Relaxed structures from a DFT study of these cases:
- the reaction Hf(NMe2)4 → Hf(NMe2)3* + NMe2* (Hf(NMe2)4 = tetrakis(dimethylamido)hafnium) at a full inhibitor layer of butanal (bound by butanal → C4H7O* + ½ H2; 4.0 per nm²), less one molecule per cell, on bare W(110)
- tetrakis(dimethylamido)hafnium adsorbed on a full inhibitor layer of butanal (bound by butanal → C4H7O* + ½ H2; 4.0 per nm²), less one molecule per cell, on bare W(110)
- the reaction [C4H7O]* + Hf(NMe2)4 → NMe2* + [C4H7O]Hf(NMe2)3* (Hf(NMe2)4 = tetrakis(dimethylamido)hafnium) at a full inhibitor layer of butanal (bound by butanal → C4H7O* + ½ H2; 4.0 per nm²), less one molecule per cell, on bare W(110)
- the reaction Hf(NMe2)4 → C8H23HfN4* + H* (by C-H scission; Hf(NMe2)4 = tetrakis(dimethylamido)hafnium) at a full inhibitor layer of butanal (bound by butanal → C4H7O* + ½ H2; 4.0 per nm²), less one molecule per cell, on bare W(110)
- the reaction [C4H7O]* + Hf(NMe2)4 → NMe2* + [C4H7O]Hf(NMe2)3* (Hf(NMe2)4 = tetrakis(dimethylamido)hafnium) at a full inhibitor layer of butanal (bound by butanal → C4H7O* + ½ H2; 4.0 per nm²) on bare W(110)
- the reaction Hf(NMe2)4 → C8H23HfN4* + H* (by C-H scission; Hf(NMe2)4 = tetrakis(dimethylamido)hafnium) at a full inhibitor layer of butanal (bound by butanal → C4H7O* + ½ H2; 4.0 per nm²) on bare W(110)
- tetrakis(dimethylamido)hafnium adsorbed on a full inhibitor layer of butanal (bound by butanal → C4H7O* + ½ H2; 4.0 per nm²) on bare W(110)
- the reaction Hf(NMe2)4 → Hf(NMe2)3* + NMe2* (Hf(NMe2)4 = tetrakis(dimethylamido)hafnium) at a full inhibitor layer of butanal (bound by butanal → C4H7O* + ½ H2; 4.0 per nm²) on bare W(110)

They can include metastable forms and reference structures, such as a clean host or a free molecule. Learned potentials proposed many of the starting structures, and made any amorphous part.

A slab (C20H35O5W84), relaxed in r2SCAN+rVV10 with the first 42 atoms held:
144
Lattice="12.9382 0 0 -5.9863 11.47 0 0 0 25" pbc="T T F"
W 3.862 0.273 6
W 11.586 0.819 6
W 6.373 1.365 6
W 1.159 1.912 6
W 8.883 2.458 6
W 3.669 3.004 6
W -1.545 3.55 6
W 6.179 4.096 6
W 0.965 4.643 6
W 8.69 5.189 6
W 3.476 5.735 6
W -1.738 6.281 6
W 5.986 6.827 6
W 0.772 7.374 6
W 8.497 7.92 6
W 3.283 8.466 6
W -1.931 9.012 6
W 5.793 9.558 6
W 0.579 10.104 6
W -4.635 10.651 6
W 3.09 11.197 6
W 0 0 8.235
W 7.724 0.546 8.235
W 2.51 1.092 8.235
W 10.235 1.639 8.235
W 5.021 2.185 8.235
W -0.193 2.731 8.235
W 7.531 3.277 8.235
W 2.317 3.823 8.235
W 10.042 4.37 8.235
W 4.828 4.916 8.235
W -0.386 5.462 8.235
W 7.338 6.008 8.235
W 2.124 6.554 8.235
W -3.09 7.101 8.235
W 4.635 7.647 8.235
W -0.579 8.193 8.235
W 7.145 8.739 8.235
W 1.931 9.285 8.235
W -3.283 9.832 8.235
W 4.441 10.378 8.235
W -0.772 10.924 8.235
W 6.375 1.349 10.414
W 8.696 5.176 10.415
W -1.952 9.015 10.445
W 3.862 0.268 10.478
W 11.602 0.823 10.483
W 1.169 1.909 10.473
W 8.878 2.463 10.477
W 3.653 3.017 10.498
W -1.541 3.555 10.454
W 6.18 4.085 10.492
W 0.962 4.647 10.477
W 3.482 5.721 10.488
W -1.75 6.292 10.484
W 5.969 6.819 10.489
W 0.757 7.381 10.458
W 8.495 7.902 10.478
W 3.272 8.462 10.476
W 5.798 9.542 10.476
W 0.564 10.109 10.486
W -4.652 10.647 10.487
W 3.082 11.202 10.451
W 10.255 1.643 12.559
W 5.054 2.155 12.613
W 7.546 3.258 12.591
W -0.374 5.452 12.561
W 7.324 5.961 12.616
W -3.093 7.127 12.599
W 1.933 9.27 12.574
W -3.313 9.806 12.612
W -0.795 10.914 12.61
W 2.509 1.057 12.672
W 2.315 3.834 12.68
W 4.599 7.635 12.661
W 7.102 8.727 12.721
W 4.41 10.396 12.71
W 6.949 11.461 12.657
W 7.711 0.525 12.776
W -0.175 2.716 12.792
W 10.028 4.364 12.767
W 4.827 4.921 12.782
W 2.112 6.575 12.778
W -0.625 8.185 12.814
C 9.535 0.422 14.434
O 3.631 3.975 14.364
C -1.145 4.273 14.445
O 5.937 8.083 14.359
C 3.919 1.543 14.53
C 1.188 8.077 14.47
H 10.04 1.431 14.619
H 2.774 1.527 14.635
H -0.598 5.25 14.646
C 6.382 5.691 14.644
C 6.857 7.073 14.623
O 8.18 0.51 14.702
C 4.431 2.882 14.691
O 10.436 4.425 14.695
O -0.174 8.216 14.72
H 1.732 9.047 14.694
H 5.283 5.7 14.845
H -1.176 11.012 14.8
C 4.351 10.754 14.901
H 12.253 0.283 15.04
C -0.432 3.094 14.963
C 1.896 6.883 14.963
H 7.104 3.732 15.24
C 4.572 0.467 15.387
H -1.15 2.401 15.403
H 1.175 6.184 15.393
H 7.607 7.372 15.354
H 3.74 10.022 15.433
H 5.129 3.097 15.494
H 1.451 4.019 15.475
H 3.776 7.797 15.493
C 7.139 4.774 15.6
H 8.199 5.045 15.58
C 5.646 11.046 15.634
H 6.222 10.121 15.704
H 5.535 0.831 15.757
C 0.719 3.338 15.922
C 3.05 7.099 15.923
H 3.576 6.147 16.048
H 1.249 2.391 16.077
H -3.244 11.059 16.133
C 3.675 0.001 16.529
C 11.426 0.167 17.028
H 10.827 1.081 16.989
C 6.607 4.851 17.03
H 5.55 4.576 17.08
H -0.259 4.855 17.135
H -1.819 10.698 17.121
H 3.429 0.84 17.184
H 2.079 8.576 17.188
C 0.252 3.897 17.266
C 2.587 7.613 17.286
H 6.698 5.868 17.418
H 12.379 0.406 17.506
H 7.164 4.186 17.692
H 1.882 6.916 17.746
H 4.909 10.924 17.664
H -0.451 3.215 17.75
H 1.094 4.055 17.944
H 3.43 7.744 17.969

A slab (C28H59HfN4O5W84), relaxed in r2SCAN+rVV10 with the first 42 atoms held:
181
Lattice="12.9382 0 0 -5.9863 11.47 0 0 0 27.5" pbc="T T F"
W 3.862 0.273 6
W 11.586 0.819 6
W 6.373 1.365 6
W 1.159 1.912 6
W 8.883 2.458 6
W 3.669 3.004 6
W -1.545 3.55 6
W 6.179 4.096 6
W 0.965 4.643 6
W 8.69 5.189 6
W 3.476 5.735 6
W -1.738 6.281 6
W 5.986 6.827 6
W 0.772 7.374 6
W 8.497 7.92 6
W 3.283 8.466 6
W -1.931 9.012 6
W 5.793 9.558 6
W 0.579 10.104 6
W -4.635 10.651 6
W 3.09 11.197 6
W 0 0 8.235
W 7.724 0.546 8.235
W 2.51 1.092 8.235
W 10.235 1.639 8.235
W 5.021 2.185 8.235
W -0.193 2.731 8.235
W 7.531 3.277 8.235
W 2.317 3.823 8.235
W 10.042 4.37 8.235
W 4.828 4.916 8.235
W -0.386 5.462 8.235
W 7.338 6.008 8.235
W 2.124 6.554 8.235
W -3.09 7.101 8.235
W 4.635 7.647 8.235
W -0.579 8.193 8.235
W 7.145 8.739 8.235
W 1.931 9.285 8.235
W -3.283 9.832 8.235
W 4.441 10.378 8.235
W -0.772 10.924 8.235
W 6.375 1.352 10.411
W 8.694 5.187 10.414
W 3.863 0.261 10.475
W 11.604 0.817 10.485
W 1.17 1.903 10.461
W 8.879 2.461 10.473
W 3.659 3.016 10.489
W -1.544 3.549 10.453
W 6.183 4.09 10.482
W 0.956 4.648 10.471
W 3.477 5.731 10.485
W -1.738 6.278 10.47
W 5.973 6.83 10.504
W 0.762 7.384 10.468
W 8.494 7.916 10.487
W 3.273 8.474 10.472
W -1.937 9.012 10.455
W 5.794 9.538 10.477
W 0.572 10.115 10.48
W -4.649 10.635 10.509
W 3.085 11.2 10.456
W -3.082 7.076 12.541
W -0.005 0.017 12.623
W 10.235 1.627 12.564
W 5.021 2.16 12.623
W 7.533 3.259 12.563
W 2.273 3.83 12.618
W -0.389 5.437 12.574
W 7.292 5.972 12.638
W 4.608 7.651 12.645
W 1.904 9.276 12.583
W -0.81 10.891 12.598
W 2.526 1.082 12.694
W 10.016 4.348 12.742
W -3.29 9.86 12.694
W 4.425 10.397 12.725
W 7.693 0.528 12.768
W -0.185 2.714 12.804
W 4.808 4.902 12.792
W 2.101 6.594 12.782
W -0.608 8.183 12.75
W 7.161 8.682 12.865
O 3.489 4.214 14.338
C 9.443 0.424 14.433
C -1.183 4.237 14.432
O 5.78 8.071 14.407
H -3.524 7.041 14.546
C 1.205 8.038 14.511
N -4.173 9.127 14.5
H 9.979 1.406 14.648
H 2.779 1.794 14.627
C 3.92 1.802 14.571
C 4.377 3.182 14.616
H -0.663 5.232 14.648
C 6.308 5.665 14.632
C 6.717 7.075 14.64
O 8.091 0.548 14.713
O 10.387 4.351 14.677
H 1.721 9.001 14.764
H 5.228 5.606 14.881
O -0.191 8.146 14.907
C 4.223 10.725 14.894
C -0.452 3.088 14.992
C 1.946 6.849 14.989
C -3.439 8.014 15.103
H -1.033 11.432 15.135
H -4.857 10.983 15.217
H 7.122 3.751 15.252
H 1.25 6.081 15.341
H -2.397 8.288 15.262
H 3.57 9.946 15.288
H 12.049 0.246 15.358
H 5.069 3.466 15.396
H 1.566 3.785 15.372
H 8.211 5.088 15.442
H -1.158 2.403 15.467
H 4.067 7.011 15.46
H 7.376 7.356 15.453
C 4.52 0.856 15.621
C 7.162 4.805 15.567
C -4.408 10.07 15.599
C 5.386 10.983 15.821
C 0.709 3.408 15.931
H 5.945 10.052 15.907
H 6.416 1.863 15.96
C 3.108 7.028 15.971
H 1.361 1.351 16.139
H -3.866 7.724 16.072
H -3.463 10.316 16.096
H 3.699 0.476 16.236
H 7.863 9.623 16.348
H 3.049 8.019 16.433
C 5.561 1.495 16.529
H -2.378 5.745 16.469
H 0.736 10.287 16.471
H 0.424 4.226 16.606
H 3.238 4.973 16.637
C 1.133 2.213 16.769
H 2.448 10.175 16.824
C 6.775 4.928 17.039
Hf -0.341 7.957 17.036
H 5.128 2.313 17.109
H -1.638 4.308 17.139
C 3.106 5.969 17.065
C 10.973 0.005 17.212
H 5.948 0.772 17.239
H 10.395 0.933 17.156
H 5.737 4.631 17.208
C 1.458 10.096 17.282
H 2.022 2.442 17.365
C -1.912 5.344 17.372
H 6.877 5.962 17.381
H 0.335 1.913 17.453
H 2.157 5.961 17.608
H 7.414 4.299 17.664
H 4.373 10.734 17.729
H 11.853 0.193 17.832
N -0.766 6.133 17.778
H 3.908 6.144 17.787
N 1.245 8.805 17.912
N -1.854 8.99 17.945
H -3.223 7.376 18.04
H 1.362 10.918 18.003
H -2.672 5.313 18.168
H -0.806 10.794 18.245
H -3.94 8.974 18.285
H -2.564 10.946 18.325
C -3.049 8.359 18.474
H 3.214 8.618 18.63
C -1.713 10.291 18.567
H 0.233 4.61 18.854
C -0.188 5.615 19.002
C 2.177 8.591 18.992
H 0.615 6.257 19.369
H 2.022 7.624 19.468
H -2.974 8.228 19.565
H -1.677 10.203 19.664
H -0.946 5.545 19.795
H 2.076 9.371 19.759

A slab (C28H59HfN4O5W84), relaxed in r2SCAN+rVV10 with the first 42 atoms held:
181
Lattice="12.9382 0 0 -5.9863 11.47 0 0 0 27.5" pbc="T T F"
W 3.862 0.273 6
W 11.586 0.819 6
W 6.373 1.365 6
W 1.159 1.912 6
W 8.883 2.458 6
W 3.669 3.004 6
W -1.545 3.55 6
W 6.179 4.096 6
W 0.965 4.643 6
W 8.69 5.189 6
W 3.476 5.735 6
W -1.738 6.281 6
W 5.986 6.827 6
W 0.772 7.374 6
W 8.497 7.92 6
W 3.283 8.466 6
W -1.931 9.012 6
W 5.793 9.558 6
W 0.579 10.104 6
W -4.635 10.651 6
W 3.09 11.197 6
W 0 0 8.235
W 7.724 0.546 8.235
W 2.51 1.092 8.235
W 10.235 1.639 8.235
W 5.021 2.185 8.235
W -0.193 2.731 8.235
W 7.531 3.277 8.235
W 2.317 3.823 8.235
W 10.042 4.37 8.235
W 4.828 4.916 8.235
W -0.386 5.462 8.235
W 7.338 6.008 8.235
W 2.124 6.554 8.235
W -3.09 7.101 8.235
W 4.635 7.647 8.235
W -0.579 8.193 8.235
W 7.145 8.739 8.235
W 1.931 9.285 8.235
W -3.283 9.832 8.235
W 4.441 10.378 8.235
W -0.772 10.924 8.235
W 6.376 1.351 10.409
W 8.693 5.186 10.414
W 3.862 0.26 10.472
W 11.604 0.818 10.485
W 1.17 1.905 10.46
W 8.88 2.462 10.473
W 3.661 3.017 10.49
W -1.544 3.55 10.453
W 6.182 4.09 10.483
W 0.957 4.649 10.472
W 3.477 5.731 10.488
W -1.739 6.278 10.472
W 5.973 6.829 10.507
W 0.762 7.383 10.468
W 8.494 7.914 10.489
W 3.274 8.472 10.472
W -1.937 9.01 10.451
W 5.794 9.537 10.478
W 0.572 10.113 10.475
W -4.651 10.634 10.506
W 3.086 11.2 10.455
W -3.084 7.078 12.546
W -0.008 0.016 12.618
W 10.235 1.626 12.562
W 5.018 2.154 12.622
W 7.533 3.261 12.562
W 2.274 3.83 12.626
W -0.387 5.437 12.574
W 7.294 5.972 12.641
W 4.61 7.651 12.649
W 1.901 9.279 12.58
W -0.811 10.888 12.585
W 2.525 1.082 12.685
W 10.017 4.349 12.746
W -3.291 9.86 12.686
W 4.419 10.398 12.729
W 7.691 0.529 12.759
W -0.182 2.716 12.803
W 4.807 4.899 12.801
W 2.102 6.594 12.784
W -0.611 8.18 12.754
W 7.161 8.689 12.87
C 9.429 0.431 14.438
C -1.184 4.235 14.432
O 3.494 4.205 14.353
O 5.791 8.06 14.409
C 1.188 8.043 14.509
N -4.178 9.181 14.51
C 3.938 1.789 14.568
C 4.386 3.172 14.619
C 6.309 5.653 14.638
H -3.49 7.112 14.584
C 6.727 7.062 14.645
O 8.075 0.57 14.707
H 9.973 1.405 14.658
H 2.812 1.711 14.707
O 10.387 4.355 14.681
H -0.657 5.223 14.653
H 1.691 9.015 14.757
H 5.228 5.606 14.889
O -0.211 8.138 14.903
C 4.191 10.719 14.9
C -0.458 3.077 14.984
C 1.952 6.871 14.988
C -3.448 8.084 15.139
H 7.126 3.727 15.24
H -4.832 11.072 15.182
H 1.277 6.084 15.34
H -2.411 8.376 15.322
H 3.525 9.953 15.299
H -1.462 11.328 15.337
H 12.022 0.224 15.377
H -1.178 2.386 15.429
H 5.078 3.433 15.415
H 5.755 1.105 15.465
H 1.648 3.435 15.452
H 8.207 5.072 15.455
H 4.069 7.097 15.451
H 7.389 7.342 15.456
C 4.681 0.921 15.579
C 7.159 4.78 15.567
C -4.381 10.166 15.583
C 5.358 10.955 15.828
H 5.916 10.022 15.898
C 0.687 3.36 15.961
C 3.111 7.087 15.964
H -3.421 10.428 16.047
H -3.896 7.8 16.098
H 0.536 4.338 16.436
H 3.023 8.077 16.424
H -5.031 9.753 16.366
H 0.522 10.359 16.412
H -2.296 5.705 16.503
H 0.936 1.307 16.621
H 3.273 5.035 16.633
H 2.246 10.414 16.721
C 4.254 1.222 17.013
C 0.775 2.3 17.049
C 6.761 4.874 17.04
Hf -0.346 7.977 17.043
H -1.514 4.28 17.149
C 3.145 6.032 17.062
H 3.251 0.845 17.219
H 10.39 0.899 17.185
H 4.241 2.301 17.189
H 5.737 4.531 17.204
C 1.28 10.246 17.203
C 4.955 11.424 17.226
C -1.795 5.311 17.393
H 6.817 5.909 17.391
H -0.152 2.258 17.627
H 2.209 6.018 17.627
H 4.939 0.778 17.733
H 1.597 2.508 17.738
H 7.426 4.27 17.661
H 4.311 10.687 17.711
N -0.648 6.117 17.761
H 3.963 6.216 17.764
N 1.2 8.941 17.848
H 11.816 0.102 17.864
H -3.238 7.339 17.89
H 1.118 11.066 17.918
N -1.826 8.904 18.114
H -2.53 5.27 18.211
H -3.93 8.897 18.365
C -3.06 8.234 18.484
H 3.189 8.871 18.537
H 0.42 4.642 18.839
C 2.16 8.801 18.914
H -0.68 10.512 18.862
C -0.037 5.631 18.983
H -2.429 10.712 19.033
C -1.608 9.983 19.061
H 0.748 6.306 19.332
H 2.059 7.837 19.412
H -3.033 7.922 19.539
H 2.029 9.591 19.667
H -0.781 5.543 19.788
H -1.558 9.593 20.09

A slab (C28H59HfN4O5W84), relaxed in r2SCAN+rVV10 with the first 42 atoms held:
181
Lattice="12.9382 0 0 -5.9863 11.47 0 0 0 27.5" pbc="T T F"
W 3.862 0.273 6
W 11.586 0.819 6
W 6.373 1.365 6
W 1.159 1.912 6
W 8.883 2.458 6
W 3.669 3.004 6
W -1.545 3.55 6
W 6.179 4.096 6
W 0.965 4.643 6
W 8.69 5.189 6
W 3.476 5.735 6
W -1.738 6.281 6
W 5.986 6.827 6
W 0.772 7.374 6
W 8.497 7.92 6
W 3.283 8.466 6
W -1.931 9.012 6
W 5.793 9.558 6
W 0.579 10.104 6
W -4.635 10.651 6
W 3.09 11.197 6
W 0 0 8.235
W 7.724 0.546 8.235
W 2.51 1.092 8.235
W 10.235 1.639 8.235
W 5.021 2.185 8.235
W -0.193 2.731 8.235
W 7.531 3.277 8.235
W 2.317 3.823 8.235
W 10.042 4.37 8.235
W 4.828 4.916 8.235
W -0.386 5.462 8.235
W 7.338 6.008 8.235
W 2.124 6.554 8.235
W -3.09 7.101 8.235
W 4.635 7.647 8.235
W -0.579 8.193 8.235
W 7.145 8.739 8.235
W 1.931 9.285 8.235
W -3.283 9.832 8.235
W 4.441 10.378 8.235
W -0.772 10.924 8.235
W 6.385 1.369 10.433
W 0.766 7.383 10.444
W -1.943 9.007 10.429
W 3.861 0.261 10.465
W 11.591 0.809 10.497
W 1.165 1.907 10.456
W 8.871 2.46 10.486
W 3.652 3.007 10.486
W -1.548 3.544 10.454
W 6.179 4.092 10.513
W 0.956 4.642 10.462
W 8.676 5.173 10.453
W 3.482 5.722 10.475
W -1.741 6.281 10.466
W 5.976 6.832 10.493
W 8.485 7.906 10.497
W 3.301 8.472 10.485
W 5.8 9.542 10.47
W 0.569 10.113 10.471
W -4.652 10.641 10.484
W 3.094 11.197 10.455
W 12.936 0 12.619
W 10.209 1.631 12.578
W 4.998 2.124 12.628
W -0.356 5.441 12.559
W -3.058 7.078 12.559
W 4.664 7.658 12.633
W 1.944 9.287 12.554
W -0.818 10.879 12.57
W 7.69 0.526 12.74
W 2.492 1.064 12.659
W 7.519 3.309 12.713
W 2.281 3.83 12.654
W 10.057 4.343 12.736
W 4.748 4.941 12.701
W 7.333 5.997 12.746
W 2.092 6.571 12.721
W -3.301 9.86 12.656
W -0.183 2.71 12.791
W -0.586 8.171 12.764
W 7.206 8.684 12.759
W 4.455 10.367 12.813
O 3.608 4.039 14.311
C 9.357 0.456 14.427
C -1.126 4.272 14.447
C 1.22 8.065 14.433
N -4.29 9.208 14.444
H 9.888 1.446 14.639
H 2.671 1.593 14.649
C 3.812 1.595 14.561
H 1.716 9.078 14.614
O 8.004 0.562 14.698
H 7.215 2.594 14.677
C 4.372 2.916 14.652
O 10.458 4.44 14.688
C 6.831 4.773 14.678
H -0.561 5.24 14.654
H -3.112 7.386 14.689
O -0.134 8.146 14.7
C 2.031 6.935 14.904
H -5.303 11.012 14.925
C -0.437 3.079 14.967
H 5.785 4.828 14.996
C 7.479 6.064 14.973
H 3.939 7.956 14.986
C 4.119 10.777 14.967
H 8.603 3.645 15.133
C 7.522 3.533 15.225
C -3.455 8.291 15.231
H -1.771 11.038 15.178
H 8.522 5.925 15.256
H 3.398 10.042 15.333
H -1.173 2.396 15.399
C -4.784 10.182 15.419
C 4.444 0.59 15.521
H 5.534 0.69 15.471
H 5.05 3.127 15.468
H 1.458 3.967 15.495
H 1.433 6.21 15.462
C 3.336 7.255 15.602
H -2.545 8.795 15.573
H 11.878 0.282 15.727
H 3.933 6.344 15.666
C 0.712 3.295 15.933
O 6.798 6.907 15.863
H -3.961 10.618 15.998
H 1.225 2.338 16.085
H -3.995 7.904 16.102
H 7.458 9.694 16.105
C 5.082 11.114 16.093
H 5.541 10.187 16.445
C 7.249 3.198 16.696
H 9.537 5.387 16.831
H 7.714 2.241 16.943
H 6.19 3.131 16.938
H 2.526 8.765 16.942
C 3.986 0.774 16.968
H 9.963 1.313 16.951
C 3.16 7.875 16.986
H 2.899 0.717 17.059
H 4.297 4.986 17.142
H -0.228 4.823 17.159
C 10.367 0.344 17.258
H 4.291 1.751 17.348
C 0.251 3.848 17.281
H 7.688 3.964 17.343
H 4.122 8.174 17.412
H 4.422 0.009 17.615
H -2.21 6.402 17.644
H 3.547 11.214 17.632
H -0.478 3.18 17.748
H 2.686 7.166 17.67
C 9.855 5.751 17.81
Hf 6.908 6.845 17.837
H 1.091 3.97 17.971
H 11.055 0.525 18.088
C 4.439 4.838 18.214
H -4.534 9.393 18.238
H 7.124 10.613 18.343
H 4.561 3.758 18.392
H 10.204 4.878 18.382
N 8.796 6.455 18.506
H 3.509 5.137 18.72
N 5.573 5.583 18.706
N 6.521 8.617 18.775
C 7.505 9.682 18.79
H 4.856 9.813 19.321
H -2.799 7.523 19.742
H 4.705 8.087 19.684
C 5.407 8.921 19.652
C 9.247 6.883 19.818
H -5.123 9.918 19.82
C 5.814 5.296 20.109
H 6.05 4.234 20.274
H 8.472 7.456 20.331
H 6.655 5.883 20.493
H 9.516 6.026 20.452
H 4.936 5.542 20.724
H 5.753 9.118 20.679

A slab (C28H59HfN4O5W84), relaxed in r2SCAN+rVV10 with the first 42 atoms held:
181
Lattice="12.9382 0 0 -5.9863 11.47 0 0 0 27.5" pbc="T T F"
W 3.862 0.273 6
W 11.586 0.819 6
W 6.373 1.365 6
W 1.159 1.912 6
W 8.883 2.458 6
W 3.669 3.004 6
W -1.545 3.55 6
W 6.179 4.096 6
W 0.965 4.643 6
W 8.69 5.189 6
W 3.476 5.735 6
W -1.738 6.281 6
W 5.986 6.827 6
W 0.772 7.374 6
W 8.497 7.92 6
W 3.283 8.466 6
W -1.931 9.012 6
W 5.793 9.558 6
W 0.579 10.104 6
W -4.635 10.651 6
W 3.09 11.197 6
W 0 0 8.235
W 7.724 0.546 8.235
W 2.51 1.092 8.235
W 10.235 1.639 8.235
W 5.021 2.185 8.235
W -0.193 2.731 8.235
W 7.531 3.277 8.235
W 2.317 3.823 8.235
W 10.042 4.37 8.235
W 4.828 4.916 8.235
W -0.386 5.462 8.235
W 7.338 6.008 8.235
W 2.124 6.554 8.235
W -3.09 7.101 8.235
W 4.635 7.647 8.235
W -0.579 8.193 8.235
W 7.145 8.739 8.235
W 1.931 9.285 8.235
W -3.283 9.832 8.235
W 4.441 10.378 8.235
W -0.772 10.924 8.235
W 6.386 1.37 10.434
W 0.767 7.382 10.445
W -1.943 9.007 10.429
W 3.862 0.261 10.465
W 11.591 0.809 10.497
W 1.165 1.907 10.455
W 8.873 2.458 10.484
W 3.654 3.007 10.485
W -1.548 3.543 10.453
W 6.178 4.094 10.512
W 0.956 4.643 10.462
W 8.673 5.172 10.457
W 3.483 5.722 10.476
W -1.742 6.281 10.467
W 5.976 6.834 10.494
W 8.484 7.907 10.499
W 3.3 8.471 10.486
W 5.802 9.542 10.468
W 0.569 10.111 10.471
W -4.651 10.641 10.484
W 3.093 11.195 10.452
W 12.935 0.003 12.617
W 10.204 1.626 12.579
W 4.996 2.126 12.627
W 2.276 3.832 12.648
W -0.356 5.443 12.555
W -3.061 7.078 12.561
W 4.671 7.651 12.63
W 1.941 9.279 12.557
W -0.82 10.88 12.569
W 7.689 0.516 12.732
W 2.494 1.067 12.66
W 7.523 3.307 12.723
W 10.061 4.337 12.736
W 4.747 4.95 12.702
W 2.097 6.577 12.736
W -3.304 9.863 12.656
W -0.182 2.709 12.789
W 7.344 5.995 12.758
W -0.593 8.173 12.765
W 7.206 8.689 12.765
W 4.452 10.359 12.805
O 3.598 4.064 14.302
C 9.344 0.433 14.43
C -1.121 4.273 14.443
C 1.193 8.066 14.438
N -4.297 9.229 14.453
C 3.814 1.62 14.563
H 7.294 2.527 14.593
C 4.366 2.945 14.64
H -0.558 5.241 14.647
H 1.696 9.069 14.632
O 7.99 0.519 14.696
H 9.869 1.423 14.652
H 2.674 1.613 14.651
O 10.463 4.441 14.686
C 6.888 4.716 14.662
H -3.134 7.402 14.705
O -0.165 8.16 14.701
C 1.984 6.923 14.919
C -0.435 3.08 14.967
H 5.849 4.795 14.993
C 7.57 5.99 14.985
C 4.109 10.751 14.955
H -5.343 11.011 14.954
C 7.564 3.46 15.189
H 8.644 3.591 15.153
H 8.614 5.814 15.249
H 3.906 7.893 15.171
C -3.458 8.317 15.238
H -1.746 11.08 15.232
H 3.396 10.011 15.327
H -1.174 2.403 15.403
H 5.047 3.166 15.449
H 1.347 6.195 15.429
C -4.726 10.24 15.426
C 4.453 0.643 15.547
H 5.543 0.753 15.493
H 1.476 3.948 15.48
H -2.541 8.816 15.569
H 11.842 0.307 15.69
C 3.228 7.227 15.734
C 0.718 3.297 15.929
H 3.786 6.299 15.878
O 6.92 6.778 15.934
H -3.863 10.743 15.876
H 1.214 2.334 16.1
H -4.007 7.957 16.115
C 5.091 11.085 16.059
H 7.635 9.762 16.223
H 5.613 10.169 16.343
C 7.236 3.038 16.625
H 6.185 2.813 16.798
H 7.803 2.139 16.871
H 2.382 8.822 16.95
C 3.992 0.866 16.988
H 9.895 1.172 17.004
H -2.979 6.219 17.047
H 2.91 0.754 17.089
H -0.19 4.868 17.125
C 2.902 7.87 17.082
C 10.386 0.232 17.274
H 4.241 1.875 17.326
H 7.534 3.841 17.302
C 0.27 3.885 17.267
H 4.978 4.815 17.339
H 10.062 4.501 17.418
H 4.471 0.155 17.665
H -0.472 3.242 17.75
H 2.243 7.222 17.667
H 3.808 8.049 17.669
H 3.631 11.034 17.672
C 9.88 5.491 17.861
Hf 7.125 6.817 17.907
H 1.114 4.005 17.952
H 11.094 0.454 18.076
H 3.58 5.407 18.241
C 4.635 5.113 18.335
H 7.007 10.606 18.281
H -3.566 9.891 18.388
N 8.588 5.558 18.519
H -2.24 5.695 18.568
N 7.69 8.634 18.644
H 5.734 9.415 18.58
H -3.197 8.213 18.831
N 5.45 6.191 18.858
C 6.75 9.709 18.865
H 4.676 4.224 18.983
C -3.901 9.033 18.992
H 8.702 3.583 19.274
C 8.517 4.614 19.616
H 6.721 10.008 19.925
H -3.83 9.333 20.049
H 7.532 4.643 20.085
C 4.963 6.668 20.135
H 3.937 7.058 20.056
H 9.272 4.839 20.383
H 5.601 7.469 20.517
H 4.949 5.864 20.886
